Relaxed structures from a DFT study of these cases:
- a (110) superlattice of rock-salt MgO and BeO; 4 and 2 cation planes in turn, stress-free
- wurtzite BeO; stress-free

They can include metastable forms, forms that only their symmetry keeps from distorting, and reference structures, such as a clean host or a free molecule. Many lattices were held, and may come from another functional. Learned potentials proposed many of the starting structures, and made any amorphous part.

A crystal, started in the rock salt structure (BeMg2O3), loosely relaxed in PBEsol with the lattice free:
{"group": "P2_1/c", "cell": {"a": 8.577, "b": 4.403, "c": 5.899, "beta": 103.14}, "sites": [["Be", "4e", 0.087, 0.6719, 0.3134], ["Mg", "4e", 0.2347, 0.2303, 0.5499], ["Mg", "4e", 0.4115, 0.748, 0.8437], ["O", "4e", 0.0779, 0.1736, 0.7552], ["O", "4e", 0.2326, 0.7469, 0.531], ["O", "4e", 0.4142, 0.248, 0.3487]]}

A crystal, started in the rock salt structure (BeMg2O3), relaxed in PBEsol with the lattice free:
{"group": "P2_1", "cell": {"a": 2.977, "b": 4.357, "c": 8.44, "beta": 95.52}, "sites": [["Be", "2a", 0.4431, 0.072, 0.084], ["Mg", "2a", 0.1466, 0.5088, 0.2369], ["Mg", "2a", 0.2697, 0.498, 0.5888], ["O", "2a", 0.1938, 0.9833, 0.2351], ["O", "2a", 0.2778, 0.9962, 0.5852], ["O", "2a", 0.4041, 0.9145, 0.92]]}

A crystal, started in the rock salt structure (BeMg2O3), relaxed in r2SCAN+rVV10 with the lattice free:
{"group": "P2_1", "cell": {"a": 2.97, "b": 4.317, "c": 8.418, "beta": 94.92}, "sites": [["Be", "2a", 0.4341, 0.0741, 0.0825], ["Mg", "2a", 0.1543, 0.508, 0.2384], ["Mg", "2a", 0.2668, 0.4972, 0.5889], ["O", "2a", 0.2031, 0.9837, 0.2367], ["O", "2a", 0.2754, 0.9957, 0.585], ["O", "2a", 0.393, 0.9141, 0.9198]]}

A crystal, started in the rock salt structure (BeMg2O3), relaxed in LDA with the lattice free:
{"group": "P2_1", "cell": {"a": 2.933, "b": 4.311, "c": 8.348, "beta": 96.19}, "sites": [["Be", "2a", 0.4525, 0.0704, 0.0857], ["Mg", "2a", 0.1412, 0.5081, 0.2364], ["Mg", "2a", 0.2724, 0.4974, 0.5888], ["O", "2a", 0.1825, 0.984, 0.2337], ["O", "2a", 0.2809, 0.996, 0.5852], ["O", "2a", 0.4129, 0.9169, 0.9199]]}
